Relaxed point defects in InAl3N4 (Cm)

Each is one defect in a periodic cell, named by the atoms that it adds and removes. Nearby atoms may have rearranged, and its site needn't be the most stable one. Unless it was free, the lattice is the bulk crystal's, which may come from another functional.

One interstitial N atom (Al27In9N37, charge -1), loosely relaxed in r2SCAN:
73
Lattice="0 -9.6072 0 9.1687 0 4.9334 -8.4925 -4.8036 4.9261" pbc="T T T"
In 0.004 -6.391 0.048
In -0.005 -3.182 0.021
In -0.013 -9.565 0.082
N -1.598 -9.601 1.469
N -1.566 -6.357 1.454
N -1.535 -3.178 1.478
Al -1.375 -11.179 2.478
Al 4.546 -9.6 2.476
Al -1.337 -7.958 2.481
Al 4.508 -6.387 2.483
Al -1.358 -4.779 2.487
Al 4.544 -3.179 2.487
N 0.584 -8.151 2.595
Al 1.473 -9.733 2.721
Al -4.562 -7.997 2.825
Al 1.307 -6.4 2.84
Al -4.533 -11.192 2.877
Al -4.532 -4.79 2.866
Al 1.361 -3.187 2.854
N -5.509 -12.792 3.413
N 0.385 -11.188 3.412
N -5.511 -9.592 3.412
N -5.501 -6.397 3.387
N 6.235 -6.391 3.441
N 0.372 -4.719 3.405
N 6.237 -9.566 3.463
N 6.255 -3.18 3.466
N -2.824 -11.198 3.637
N 3.085 -9.63 3.618
N -2.876 -8.004 3.575
N 3.027 -6.394 3.604
N -2.825 -4.79 3.626
N 3.068 -3.186 3.613
N -0.001 -7.478 3.875
In -2.613 -12.803 4.945
In -2.593 -9.566 4.916
In 3.183 -7.998 4.917
In -2.542 -6.426 4.898
In 3.251 -4.8 4.924
In 3.266 -11.212 4.954
Al -5.68 -6.425 5.324
Al -5.745 -12.784 5.388
Al 0.138 -11.173 5.399
Al -5.715 -9.571 5.37
Al 5.983 -9.58 5.404
Al 5.998 -6.389 5.394
Al 0.131 -4.788 5.396
Al 6.015 -3.186 5.414
Al 0.083 -7.931 5.633
N -6.541 -4.859 5.815
N -6.582 -11.133 5.882
N -6.61 -7.981 5.923
N 5.075 -7.983 5.911
N 5.114 -4.783 5.942
N -0.747 -12.774 5.954
N 5.119 -11.198 5.958
N -0.767 -9.599 6.004
N -0.798 -6.307 6.089
N -4.13 -12.795 6.41
N 1.749 -11.187 6.417
N -4.104 -9.581 6.403
N -4.089 -6.4 6.382
N 1.753 -4.783 6.41
N 1.76 -7.987 6.487
Al 1.916 -12.794 7.43
Al 1.92 -9.603 7.455
Al 1.918 -6.364 7.457
Al -1.255 -12.787 7.817
Al -1.275 -9.605 7.844
Al -1.276 -6.346 7.889
N 0.455 -12.793 8.573
N 0.444 -9.594 8.575
N 0.455 -6.364 8.6

One interstitial N atom (Al27In9N37, charge -3), loosely relaxed in r2SCAN:
73
Lattice="0 -9.6072 0 9.1687 0 4.9334 -8.4925 -4.8036 4.9261" pbc="T T T"
In 0.007 -6.409 0.035
In -0.024 -3.148 0.036
In -0.09 -9.645 0.074
N 1.874 -3.196 1.023
N 1.877 -6.378 1.06
N -1.47 -6.423 1.533
N -1.419 -3.351 1.599
N -0.644 -9.472 2.102
Al -1.41 -1.535 2.216
Al 4.429 -9.559 2.387
Al 4.59 -6.368 2.474
Al 4.583 -3.191 2.481
Al -1.292 -4.859 2.579
Al -1.168 -7.883 2.688
Al -4.615 -11.194 2.824
Al 1.124 -9.556 2.819
Al -4.448 -8.005 2.868
Al -4.453 -4.787 2.889
Al 1.366 -3.214 2.898
Al 1.457 -6.331 2.966
N -5.507 -12.806 3.446
N -5.408 -6.403 3.399
N 6.27 -3.218 3.411
N -2.846 -11.168 3.467
N -5.49 -9.576 3.467
N 2.964 -9.538 3.531
N 6.295 -6.377 3.451
N 0.428 -4.802 3.505
N 3.106 -3.248 3.573
N 0.551 -1.69 3.617
N -2.759 -7.94 3.659
N 0.512 -7.769 3.68
N 3.184 -6.34 3.658
N -2.774 -4.824 3.701
In 3.015 -11.188 4.814
In -2.567 -12.728 4.858
In -2.539 -9.62 4.857
In 3.293 -8.012 4.897
In 3.414 -4.727 4.979
In -2.541 -6.387 5.067
Al 5.795 -9.755 5.176
N 7.211 -1.254 5.265
Al -5.741 -12.794 5.388
Al -5.716 -9.581 5.413
Al -5.737 -6.393 5.372
Al 6.091 -6.397 5.439
Al 6.16 -2.963 5.416
Al 0.16 -11.203 5.453
Al 0.204 -7.917 5.53
Al 0.176 -4.795 5.457
N 4.793 -11.231 5.921
N 5.211 -8.059 5.933
N -6.555 -4.789 5.88
N -0.751 -12.79 5.968
N -0.719 -9.571 5.968
N 5.249 -4.762 5.989
N -0.714 -6.351 6.109
N -4.105 -12.727 6.334
N -4.062 -9.592 6.359
N 1.866 -8.009 6.445
N -4.146 -6.412 6.395
N 1.836 -4.773 6.401
N 1.729 -11.196 6.513
Al 2.067 -6.387 7.399
Al 1.922 -12.818 7.466
Al 1.952 -9.585 7.471
Al -1.291 -12.8 7.796
Al -1.235 -9.574 7.824
Al -1.208 -6.327 8.116
N -2.385 -14.309 8.191
N 0.661 -6.413 8.49
N 0.421 -12.833 8.584
N 0.473 -9.593 8.591

One interstitial N atom (Al27In9N37, charge +2, atomic moments summing to 0.7 μB), loosely relaxed in r2SCAN:
73
Lattice="0 -9.6072 0 9.1687 0 4.9334 -8.4925 -4.8036 4.9261" pbc="T T T"
In 0.016 -3.201 0.009
N 1.87 -3.204 1.033
N -1.454 -9.596 1.486
N -1.456 -6.413 1.486
N -1.462 -3.2 1.505
Al -1.292 -11.211 2.507
Al -1.316 -8.004 2.52
Al 4.449 -6.262 2.533
Al -1.292 -4.797 2.506
Al 4.573 -3.201 2.507
Al 4.447 -0.142 2.531
Al -4.46 -11.205 2.943
Al 1.346 -9.593 2.885
Al -4.497 -8.007 2.91
Al 1.347 -6.42 2.886
Al -4.459 -4.808 2.943
Al 1.406 -3.203 2.891
N 0.423 -11.207 3.444
N 0.423 -4.808 3.443
N -5.417 -12.811 3.504
N -5.457 -9.609 3.467
N 0.385 -8.007 3.468
N -5.457 -6.405 3.466
N 6.299 -3.204 3.466
N 6.099 -9.755 3.582
N 3.027 -9.603 3.649
N -2.783 -8.005 3.638
N 6.1 -6.259 3.584
N 3.118 -3.2 3.646
N -2.738 -11.215 3.68
N 3.028 -6.406 3.651
N -2.736 -4.795 3.681
In 3.393 -4.809 4.938
In 3.394 -1.591 4.939
In -2.552 -9.591 4.964
In 3.291 -8.004 4.964
In -2.554 -6.42 4.965
In -2.423 -3.201 4.96
Al -5.675 -12.81 5.428
Al 0.325 -11.106 5.376
Al -5.725 -9.585 5.393
Al 0.181 -8.008 5.449
Al -5.727 -6.429 5.392
Al 0.325 -4.91 5.375
Al 6.041 -9.647 5.516
Al 6.039 -6.365 5.516
Al 6.085 -3.202 5.453
N -6.59 -14.383 5.949
N -6.59 -11.238 5.949
N -0.388 -3.205 5.938
N 5.192 -11.236 6.046
N -0.698 -9.627 5.994
N 5.17 -8.007 5.977
N -0.699 -6.389 5.993
N 5.19 -4.776 6.045
N 1.902 -11.179 6.416
N -4.111 -9.573 6.39
N -4.112 -6.438 6.389
N 1.901 -4.835 6.414
N 1.803 -8.007 6.45
N -3.829 -12.809 6.607
Al 2.177 -3.204 7.319
N -0.51 -12.809 7.372
Al 2 -9.602 7.45
Al 2 -6.411 7.45
Al -1.232 -9.606 7.847
Al -1.233 -6.408 7.846
Al -2.224 -12.81 7.968
N 0.56 -12.81 8.255
N 0.498 -9.633 8.563
N 0.498 -6.378 8.562
In 0.696 -14.388 9.838
In 0.695 -11.232 9.839

One interstitial N atom (Al27In9N37, charge -2, atomic moments summing to 0.7 μB), loosely relaxed in r2SCAN:
73
Lattice="0 -9.6072 0 9.1687 0 4.9334 -8.4925 -4.8036 4.9261" pbc="T T T"
In -0.023 -9.617 0.049
In 0.011 -6.404 0.034
In -0.006 -3.175 0.039
N 1.881 -3.197 1.027
N 1.88 -6.38 1.054
N -1.477 -6.423 1.521
N -1.428 -3.349 1.578
N -0.633 -9.478 2.042
Al -1.389 -1.556 2.277
Al 4.441 -9.555 2.392
Al 4.588 -6.368 2.479
Al 4.582 -3.192 2.492
Al -1.296 -4.86 2.571
Al -1.186 -7.887 2.661
Al -4.584 -11.192 2.832
Al 1.153 -9.571 2.807
Al -4.462 -8.001 2.871
Al -4.464 -4.79 2.895
Al 1.369 -3.218 2.9
Al 1.445 -6.341 2.951
N -5.497 -12.799 3.437
N -5.429 -6.403 3.411
N 6.278 -3.205 3.441
N -2.829 -11.172 3.494
N -5.482 -9.581 3.458
N 2.98 -9.543 3.541
N 6.296 -6.372 3.451
N 0.422 -4.808 3.499
N -2.762 -7.955 3.644
N 3.105 -3.25 3.586
N 0.521 -1.686 3.584
N 0.495 -7.805 3.656
N 3.169 -6.345 3.65
N -2.778 -4.823 3.691
In 3.059 -11.191 4.817
In -2.562 -12.739 4.872
In -2.546 -9.618 4.875
In 3.254 -7.999 4.903
In -2.549 -6.394 5.048
In 3.386 -4.746 4.983
Al 5.773 -9.67 5.167
Al -5.724 -12.784 5.383
Al 0.167 -11.2 5.438
Al -5.709 -9.584 5.414
Al -5.723 -6.399 5.379
Al 6.081 -6.394 5.43
Al 6.138 -3.057 5.429
N 7.163 -1.183 5.374
Al 0.19 -7.93 5.521
Al 0.174 -4.794 5.455
N 4.871 -11.237 5.906
N 5.178 -8.031 5.932
N -6.537 -4.787 5.881
N -0.739 -12.786 5.965
N -0.719 -9.578 5.97
N 5.232 -4.771 5.988
N -0.719 -6.357 6.094
N -4.099 -12.729 6.342
N -4.061 -9.588 6.373
N -4.135 -6.412 6.406
N 1.823 -4.779 6.417
N 1.756 -11.19 6.489
N 1.839 -7.996 6.461
Al 2.032 -6.383 7.425
Al 1.935 -12.807 7.455
Al 1.958 -9.586 7.467
Al -1.279 -12.787 7.79
Al -1.23 -9.575 7.825
Al -1.233 -6.327 8.064
N -2.365 -14.308 8.2
N 0.603 -6.404 8.532
N 0.434 -12.818 8.572
N 0.48 -9.596 8.583

One interstitial Al atom (Al28In9N36, charge +3), loosely relaxed in r2SCAN:
73
Lattice="0 -9.6072 0 9.1687 0 4.9334 -8.4925 -4.8036 4.9261" pbc="T T T"
N -1.553 -3.201 1.419
N -1.55 -9.61 1.53
N -1.548 -6.401 1.531
Al 2.837 -8.008 2.068
Al -1.397 -8.006 2.509
Al -1.424 -4.757 2.48
Al 4.538 -3.201 2.458
Al -1.425 -1.646 2.481
Al -4.556 -11.211 2.8
Al -4.556 -4.804 2.8
Al 1.341 -3.201 2.844
Al 1.173 -9.684 2.891
Al -4.561 -8.008 2.88
Al 1.172 -6.326 2.89
N -5.528 -9.633 3.417
N 3.019 -9.478 3.439
N 0.358 -8.006 3.412
N 3.017 -6.531 3.441
N -5.527 -6.383 3.414
N 0.314 -4.76 3.404
N 6.26 -3.204 3.395
N 0.314 -1.644 3.403
N 6.396 -9.623 3.497
N 6.396 -6.391 3.497
N -2.877 -11.234 3.611
N -2.86 -8.005 3.619
N -2.877 -4.775 3.61
N 3.054 -3.201 3.586
Al -6.594 -12.812 4.662
In 3.264 -11.159 4.831
In 3.264 -4.848 4.832
In -2.652 -12.809 4.945
In -2.63 -9.615 4.901
In -8.472 -8.004 4.924
In -2.63 -6.394 4.901
In 8.995 -6.29 4.945
In 8.994 -0.115 4.946
In 3.269 -8.005 4.982
Al 5.999 -3.204 5.335
Al 0.099 -11.196 5.364
Al -5.714 -9.641 5.38
Al 6.02 -9.608 5.424
Al 0.123 -8.006 5.401
Al -5.714 -6.373 5.378
Al 6.022 -6.408 5.423
Al 0.1 -4.816 5.364
N -6.646 -14.274 5.917
N -6.645 -11.35 5.918
N -0.768 -9.604 5.915
N -6.61 -8.007 5.931
N 5.129 -8.008 5.944
N -0.768 -6.408 5.915
N 5.11 -4.826 5.878
N 5.108 -1.583 5.878
N -0.718 -12.81 5.971
N 1.745 -11.154 6.285
N 1.745 -4.856 6.285
N -4.108 -9.627 6.414
N 1.751 -8.005 6.389
N -4.108 -6.385 6.411
N -3.89 -12.81 6.614
Al 1.899 -3.201 7.128
Al 1.939 -9.612 7.383
Al 1.939 -6.398 7.384
Al -3.761 -11.14 7.463
Al -3.757 -4.873 7.461
Al -1.167 -12.81 7.814
Al -1.222 -9.566 7.771
Al -1.223 -6.448 7.771
N 3.598 -3.204 8.089
N 0.484 -9.581 8.51
N 0.483 -6.429 8.51
N 0.739 -12.809 8.637

One interstitial In atom (Al27In10N36, charge +3), loosely relaxed in r2SCAN:
73
Lattice="0 -9.6072 0 9.1687 0 4.9334 -8.4925 -4.8036 4.9261" pbc="T T T"
In -0.024 -6.35 0.061
In -0.018 -0.058 0.065
N 1.762 -3.205 0.98
N -1.53 -3.202 1.506
N -1.44 -9.608 1.59
N -1.437 -6.404 1.594
Al -1.344 -11.241 2.546
Al -1.343 -4.77 2.547
Al 4.522 -3.204 2.459
Al -1.349 -8.007 2.569
Al -4.477 -11.207 2.844
Al -4.525 -8.009 2.826
Al -4.478 -4.81 2.845
Al 1.358 -3.205 2.868
Al 1.225 -9.608 2.957
Al 1.222 -6.41 2.956
N -5.511 -9.602 3.348
N -5.511 -6.416 3.349
N -5.428 -3.205 3.326
In 5.12 -7.994 3.399
N 6.258 -3.205 3.411
N 0.379 -11.231 3.459
N 0.342 -8.009 3.51
N 0.379 -4.787 3.459
N 3.019 -9.541 3.641
N 6.616 -9.511 3.618
N -2.854 -8.008 3.615
N 3.022 -6.477 3.64
N 6.629 -6.503 3.626
N 3.074 -3.204 3.601
N -2.811 -11.23 3.663
N -2.811 -4.784 3.664
In -2.623 -9.611 4.939
In -2.622 -6.404 4.938
In 3.346 -4.816 4.891
In 9.074 -3.201 4.921
In 3.344 -1.594 4.893
In -2.55 -12.81 4.99
Al -5.922 -12.814 5.13
In 3.059 -8.009 5.094
Al -5.815 -9.468 5.222
Al -5.813 -6.546 5.225
Al 0.172 -11.208 5.407
Al 0.175 -4.809 5.407
Al 6.047 -3.204 5.394
Al 6.149 -9.649 5.498
Al 0.049 -8.008 5.472
Al 6.15 -6.366 5.505
N 5.14 -8.009 5.851
N 5.187 -4.817 5.937
N 5.187 -1.592 5.936
N -0.671 -12.813 6.003
N -6.542 -11.178 5.971
N -0.775 -9.637 5.968
N -0.775 -6.379 5.967
N -6.54 -4.842 5.972
N -4.257 -12.811 6.295
N -4.232 -9.528 6.288
N -4.23 -6.487 6.289
N 1.81 -11.2 6.363
N 1.813 -4.815 6.362
N 1.637 -8.007 6.506
Al -4.85 -11.112 6.874
Al -4.842 -4.903 6.88
Al 2.071 -3.204 7.328
Al 1.912 -9.642 7.42
Al 1.914 -6.371 7.42
Al -1.237 -9.631 7.817
Al -1.239 -6.383 7.817
Al -0.799 -12.816 7.876
N 0.48 -9.623 8.564
N 0.479 -6.387 8.563
N 0.848 -12.812 8.693

One interstitial In atom (Al27In10N36, charge +1), loosely relaxed in r2SCAN:
73
Lattice="0 -9.6072 0 9.1687 0 4.9334 -8.4925 -4.8036 4.9261" pbc="T T T"
In -0.047 -3.201 0.035
N 1.848 -6.342 1.041
N 1.798 -3.207 1.021
N 1.848 -0.073 1.042
N -1.553 -3.202 1.49
N -1.444 -9.616 1.651
N -1.438 -6.396 1.655
Al 3.603 -9.569 1.978
Al 3.604 -6.449 1.984
Al 4.496 -3.204 2.462
Al -1.371 -11.262 2.57
Al -1.39 -8.008 2.614
Al -1.373 -4.75 2.571
Al -4.471 -11.212 2.835
Al -4.472 -4.807 2.835
Al 1.112 -9.631 2.921
Al -4.521 -8.009 2.857
Al 1.105 -6.386 2.918
Al 1.352 -3.206 2.898
In 5.377 -8.001 3.247
N -5.416 -3.206 3.183
N -5.493 -9.611 3.372
N -5.494 -6.409 3.371
N 6.275 -3.206 3.405
N 0.317 -11.271 3.473
N 0.274 -8.011 3.507
N 0.314 -4.745 3.474
N 2.812 -9.607 3.622
N 2.8 -6.402 3.624
N 3.07 -3.202 3.632
N -2.819 -11.234 3.683
N 6.888 -9.523 3.735
N -2.871 -8.007 3.694
N 6.9 -6.494 3.742
N -2.822 -4.781 3.683
In 3.333 -11.163 4.874
In 3.197 -8.004 4.911
In 3.334 -4.849 4.874
Al -6.144 -12.812 4.959
In -2.643 -12.811 5.049
In -2.644 -9.63 4.994
In -2.642 -6.384 4.994
In 9.074 -6.295 4.98
In 9.075 -0.109 4.986
Al -5.825 -9.516 5.27
Al -5.825 -6.505 5.269
Al 0.155 -11.207 5.406
Al 0.11 -8.009 5.446
Al 0.157 -4.809 5.406
Al 6.034 -3.204 5.37
Al 6.168 -9.622 5.526
Al 6.172 -6.394 5.53
N -4.534 -12.812 5.945
N 5.192 -11.181 5.911
N 5.187 -8.008 5.933
N 5.194 -4.837 5.911
N -0.681 -12.812 6.046
N -0.76 -9.627 5.977
N -0.757 -6.39 5.977
N 1.792 -11.194 6.354
N -4.249 -9.591 6.353
N 1.756 -8.007 6.399
N -4.25 -6.425 6.351
N 1.793 -4.819 6.355
Al 2.115 -3.204 7.252
Al 1.969 -9.607 7.379
Al 1.969 -6.406 7.379
Al -1.16 -9.615 7.837
Al -1.161 -6.402 7.836
Al -0.603 -12.814 7.932
N 0.565 -9.554 8.542
N 0.565 -6.454 8.544
N 1.06 -12.81 8.776

One interstitial In atom (Al27In10N36, charge +2, atomic moments summing to 0.7 μB), loosely relaxed in r2SCAN:
73
Lattice="0 -9.6072 0 9.1687 0 4.9334 -8.4925 -4.8036 4.9261" pbc="T T T"
In -0.056 -6.319 0.051
In -0.055 -0.085 0.054
N 1.903 -6.363 1.039
N 1.783 -3.206 1.002
N 1.905 -0.049 1.039
N -1.549 -3.203 1.493
N -1.442 -9.614 1.614
N -1.438 -6.399 1.616
Al 3.605 -6.365 1.99
Al 3.606 -0.043 1.986
Al 4.507 -3.204 2.465
Al -1.363 -11.252 2.552
Al -1.38 -8.007 2.586
Al -1.365 -4.76 2.553
Al -4.476 -11.205 2.84
Al -4.521 -8.009 2.846
Al -4.477 -4.813 2.84
Al 1.142 -9.622 2.941
Al 1.137 -6.394 2.94
Al 1.35 -3.205 2.884
In 5.288 -8.006 3.285
N -5.414 -3.206 3.273
N -5.501 -9.606 3.363
N -5.502 -6.413 3.362
N 6.269 -3.205 3.405
N 0.333 -11.257 3.464
N 0.289 -8.01 3.502
N 0.331 -4.759 3.465
N 2.865 -9.597 3.638
N 2.857 -6.413 3.639
N 3.068 -3.202 3.618
N -2.817 -11.225 3.67
N 6.772 -9.521 3.671
N -2.862 -8.007 3.663
N 6.778 -6.496 3.674
N -2.819 -4.791 3.671
In 3.331 -4.827 4.889
In 9.1 -3.202 4.949
In 3.33 -1.577 4.889
In -2.585 -12.811 4.998
In -2.632 -9.62 4.973
In 3.158 -8.005 4.975
In -2.63 -6.394 4.974
Al -6.015 -12.811 5.064
Al -5.817 -9.494 5.246
Al -5.816 -6.525 5.246
Al 0.166 -11.209 5.407
Al 0.167 -4.808 5.407
Al 6.036 -3.204 5.377
Al 6.155 -9.633 5.511
Al 0.091 -8.009 5.451
Al 6.156 -6.384 5.512
N 5.186 -11.19 5.922
N 5.177 -8.009 5.914
N 5.187 -4.827 5.922
N -0.68 -12.812 6.021
N -0.761 -9.63 5.969
N -0.759 -6.388 5.97
N -4.367 -12.811 6.15
N -4.24 -9.563 6.328
N -4.24 -6.453 6.326
N 1.799 -11.203 6.368
N 1.718 -8.008 6.431
N 1.8 -4.812 6.369
Al 2.102 -3.204 7.303
Al 1.947 -9.619 7.392
Al 1.947 -6.396 7.392
Al -1.19 -9.617 7.822
Al -1.19 -6.399 7.823
Al -0.678 -12.813 7.898
N 0.529 -9.584 8.55
N 0.53 -6.426 8.552
N 0.958 -12.81 8.739

N in place of one Al atom (Al26In9N37, charge +2), loosely relaxed in r2SCAN:
72
Lattice="0 -9.6072 0 9.1687 0 4.9334 -8.4925 -4.8036 4.9261" pbc="T T T"
In 0.02 -6.383 0.018
In 0.015 -3.227 0.019
N 1.698 -9.61 0.927
N -1.499 -6.41 1.482
N -1.503 -3.201 1.483
N -1.491 -9.611 1.607
N 4.069 -9.614 2.219
Al -1.357 -11.241 2.535
Al -1.356 -7.979 2.534
Al -1.334 -4.806 2.488
Al 4.552 -6.37 2.571
Al 4.549 -3.218 2.566
Al 1.184 -9.612 2.738
Al -4.499 -4.809 2.847
Al -4.526 -11.211 2.878
Al -4.526 -8.011 2.878
Al 1.373 -6.407 2.873
Al 1.373 -3.207 2.873
N 3.209 -9.613 3.282
N 0.405 -11.219 3.439
N -5.493 -9.611 3.431
N 0.405 -8.003 3.437
N -5.486 -6.399 3.405
N 6.272 -6.422 3.415
N 0.401 -4.807 3.422
N -5.484 -3.217 3.408
N 6.272 -3.188 3.414
N 6.627 -9.61 3.645
N 3.079 -6.414 3.63
N -2.804 -4.808 3.618
N 3.078 -3.195 3.631
N -2.837 -11.258 3.692
N -2.837 -7.96 3.691
In 8.951 -9.609 4.829
In -2.571 -9.61 4.936
In 3.352 -8.04 4.867
In 3.29 -4.803 4.949
In 3.346 -1.572 4.872
In -2.615 -6.345 4.986
In -2.616 -3.268 4.984
Al -5.913 -12.863 5.281
Al -5.915 -6.361 5.279
Al 0.169 -11.211 5.395
Al -5.711 -9.609 5.38
Al 6.097 -9.611 5.447
Al 0.171 -8.012 5.393
Al 6.053 -6.415 5.4
Al 0.154 -4.807 5.392
Al 6.05 -3.199 5.399
N -6.573 -11.225 5.946
N -0.714 -9.611 5.939
N -6.578 -7.997 5.945
N 5.167 -4.808 5.931
N -0.748 -12.813 5.954
N 5.158 -11.2 5.955
N 5.163 -8.023 5.957
N -0.743 -6.41 5.955
N 1.83 -11.192 6.34
N 1.832 -8.03 6.334
N -4.1 -9.602 6.418
N 1.774 -4.805 6.394
N -4.247 -13.2 6.496
N -4.252 -6.04 6.498
Al 1.972 -12.801 7.378
Al 1.955 -9.609 7.398
Al 1.973 -6.419 7.375
Al -1.187 -12.82 7.83
Al -1.223 -9.609 7.783
Al -1.181 -6.4 7.832
N 0.548 -12.736 8.525
N 0.484 -9.609 8.535
N 0.553 -6.481 8.527

N in place of one Al atom (Al26In9N37, charge -2), loosely relaxed in r2SCAN:
72
Lattice="0 -9.6072 0 9.1687 0 4.9334 -8.4925 -4.8036 4.9261" pbc="T T T"
In 0.01 -6.41 0.03
In 0.009 -3.198 0.029
In 0.103 -9.607 0.186
N 1.896 -6.416 1.028
N 1.894 -3.194 1.028
N -1.509 -9.607 1.521
N -1.531 -6.386 1.46
N -1.533 -3.22 1.458
N 2.407 -9.613 2.298
Al -1.349 -11.242 2.538
Al 4.5 -9.608 2.455
Al -1.344 -7.972 2.54
Al 4.564 -6.419 2.515
Al -1.306 -4.802 2.496
Al 4.564 -3.187 2.514
Al -4.535 -11.195 2.824
Al -4.531 -8.02 2.824
Al 1.337 -6.423 2.921
Al -4.501 -4.803 2.859
Al 1.335 -3.188 2.921
N 1.408 -9.618 3.011
N -5.476 -12.788 3.371
N -5.519 -9.607 3.43
N -5.475 -6.428 3.371
N 0.436 -4.806 3.435
N 6.268 -9.608 3.461
N 6.288 -6.406 3.453
N 6.289 -3.203 3.453
N -2.87 -11.199 3.631
N -2.864 -8.013 3.632
N 0.127 -7.628 3.59
N -2.789 -4.8 3.628
N 0.116 -1.99 3.593
N 3.089 -6.493 3.654
N 3.087 -3.113 3.654
In 3.254 -10.961 4.82
In 3.257 -8.249 4.823
In -2.593 -9.606 4.94
In -2.499 -6.418 4.923
In 3.273 -4.803 4.909
In -2.496 -3.183 4.924
Al -5.617 -12.723 5.297
Al -5.618 -6.493 5.297
Al 0.146 -11.243 5.403
Al -5.726 -9.608 5.412
Al 6.036 -9.607 5.417
Al 0.147 -7.973 5.4
Al 6.023 -6.409 5.406
Al 0.169 -4.805 5.417
Al 6.021 -3.198 5.405
N -6.328 -4.805 5.671
N 5.151 -7.998 5.94
N 5.134 -4.805 5.938
N 5.149 -1.609 5.939
N -0.739 -9.608 5.97
N -0.722 -12.847 6.059
N -0.725 -6.37 6.055
N -4.051 -12.781 6.386
N 1.786 -11.212 6.399
N -4.111 -9.607 6.445
N 1.784 -8.002 6.399
N -4.052 -6.434 6.384
N 1.794 -4.803 6.41
Al 1.94 -12.808 7.413
Al 1.929 -9.606 7.402
Al 1.942 -6.407 7.412
Al -1.229 -9.608 7.815
Al -1.218 -12.841 7.871
Al -1.215 -6.375 7.868
N 0.51 -12.851 8.617
N 0.482 -9.608 8.565
N 0.515 -6.364 8.617

N in place of one Al atom (Al26In9N37, charge -4), loosely relaxed in r2SCAN:
72
Lattice="0 -9.6072 0 9.1687 0 4.9334 -8.4925 -4.8036 4.9261" pbc="T T T"
In 0.064 -6.373 0.158
N 1.94 -6.396 1.043
N -1.533 -3.103 1.347
N -1.487 -9.615 1.4
N -1.587 -6.434 1.454
Al -1.346 -8.037 2.443
Al -1.408 -4.734 2.355
Al -1.334 -11.191 2.451
Al 4.552 -9.563 2.505
Al 4.469 -6.387 2.518
Al 4.535 -3.19 2.491
Al 1.36 -9.594 2.829
Al -4.77 -4.794 2.78
Al 1.321 -3.197 2.775
Al -4.475 -11.183 2.917
Al -4.495 -8.01 2.912
N 0.328 -4.707 2.868
Al 1.107 -6.29 3.349
N 0.397 -11.19 3.4
N 0.331 -8.096 3.369
N 6.237 -3.198 3.417
N -5.442 -12.668 3.542
N -5.474 -9.608 3.452
N 6.246 -9.562 3.455
N 6.217 -6.373 3.462
N -2.889 -4.688 3.48
N -2.76 -11.188 3.618
N 3.062 -9.575 3.62
N -2.762 -8.097 3.596
N -5.149 -6.452 3.634
N 3.03 -3.174 3.592
N 2.994 -6.371 3.69
In -2.718 -6.334 4.736
In 3.259 -11.187 4.929
In -2.503 -3.247 4.929
In -2.553 -9.621 4.977
In 3.264 -7.986 4.981
In 3.191 -4.732 4.967
Al -5.696 -12.752 5.427
Al 0.151 -11.237 5.426
Al -5.743 -9.605 5.419
Al 6.04 -9.591 5.39
Al 0.172 -8.046 5.351
Al -5.64 -6.38 5.392
Al 5.999 -6.379 5.387
N 0.487 -6.149 5.351
Al 6.015 -3.174 5.36
N 5.124 -11.179 5.945
N -6.578 -7.933 5.875
N -0.935 -6.588 5.895
N -6.594 -4.798 5.917
N 5.168 -4.765 5.865
N -0.7 -9.618 5.972
N 5.139 -8.007 5.955
N -0.816 -12.621 6.054
N -4.092 -12.789 6.429
N 1.797 -11.228 6.429
N -4.114 -9.587 6.42
N 1.797 -8.136 6.461
N -4.041 -6.371 6.467
Al 1.465 -6.301 6.938
N 2.517 -4.805 6.906
Al 2.018 -12.76 7.528
Al 1.963 -9.654 7.479
Al -1.365 -6.381 7.74
Al -1.234 -12.746 7.808
Al -1.234 -9.618 7.813
N 0.36 -6.367 8.423
N 0.485 -12.743 8.594
N 0.47 -9.63 8.599
In 0.724 -7.934 9.785
In 0.73 -4.818 9.777

N in place of one Al atom (Al26In9N37, charge -6), loosely relaxed in r2SCAN:
72
Lattice="0 -9.6072 0 9.1687 0 4.9334 -8.4925 -4.8036 4.9261" pbc="T T T"
N 1.755 -9.591 1.044
N 1.876 -6.354 1.03
N -1.545 -6.308 1.407
N -1.547 -3.257 1.426
N -1.454 -9.6 1.632
Al -1.495 -7.905 2.435
Al 4.532 -6.421 2.499
Al -1.329 -4.78 2.491
Al 4.619 -3.152 2.522
Al -1.482 -1.684 2.462
Al -4.549 -11.233 2.839
Al 0.859 -9.584 2.757
Al 1.331 -3.192 2.822
Al -4.542 -7.961 2.9
Al 1.342 -6.376 2.861
Al -4.517 -4.798 2.9
N 0.174 -7.783 3.255
N 0.189 -1.788 3.26
N -5.524 -6.361 3.445
N 6.295 -6.408 3.432
N 0.4 -4.785 3.426
N -5.482 -12.839 3.453
N -5.45 -9.598 3.467
N 6.351 -3.356 3.517
N -2.791 -4.78 3.621
N 3.04 -3.107 3.585
N -2.869 -11.247 3.659
N -2.851 -8.012 3.662
N 3.049 -6.41 3.667
N 6.804 -9.502 3.81
In 3.598 -10.781 4.369
N 1.594 -9.577 4.38
In 3.389 -8.201 4.767
In 8.951 -0.004 4.818
In -8.451 -11.16 4.945
In -2.507 -6.395 4.934
In 3.246 -4.713 4.904
In -2.578 -9.63 4.957
In -2.578 -12.824 5.052
Al 0.528 -10.975 5.212
Al 0.425 -8.198 5.233
Al -5.741 -12.816 5.435
Al -5.683 -9.582 5.422
Al -5.835 -6.365 5.381
Al 6.011 -6.362 5.375
Al 0.156 -4.8 5.431
Al 6.018 -3.227 5.389
Al 6.028 -9.552 5.468
N -0.704 -9.621 5.943
N -6.68 -8.026 5.897
N -0.664 -6.432 5.935
N -0.667 -12.799 5.969
N 5.089 -4.794 5.961
N 5.228 -1.631 5.971
N 5.261 -7.901 6.078
N -4.191 -6.667 6.109
N -4.177 -12.624 6.314
N 2 -11.233 6.423
N 1.791 -4.785 6.418
N -4.09 -9.59 6.469
N 1.941 -7.959 6.451
Al 2.015 -12.766 7.392
Al 2.047 -9.621 7.354
Al 1.941 -6.4 7.402
N -3.463 -6.077 7.373
Al -1.141 -12.791 7.833
Al -1.175 -9.64 7.777
Al -1.474 -6.328 7.768
N 0.548 -9.626 8.49
N 0.459 -6.45 8.481
N 0.604 -12.714 8.55
In 0.631 -8.01 9.798
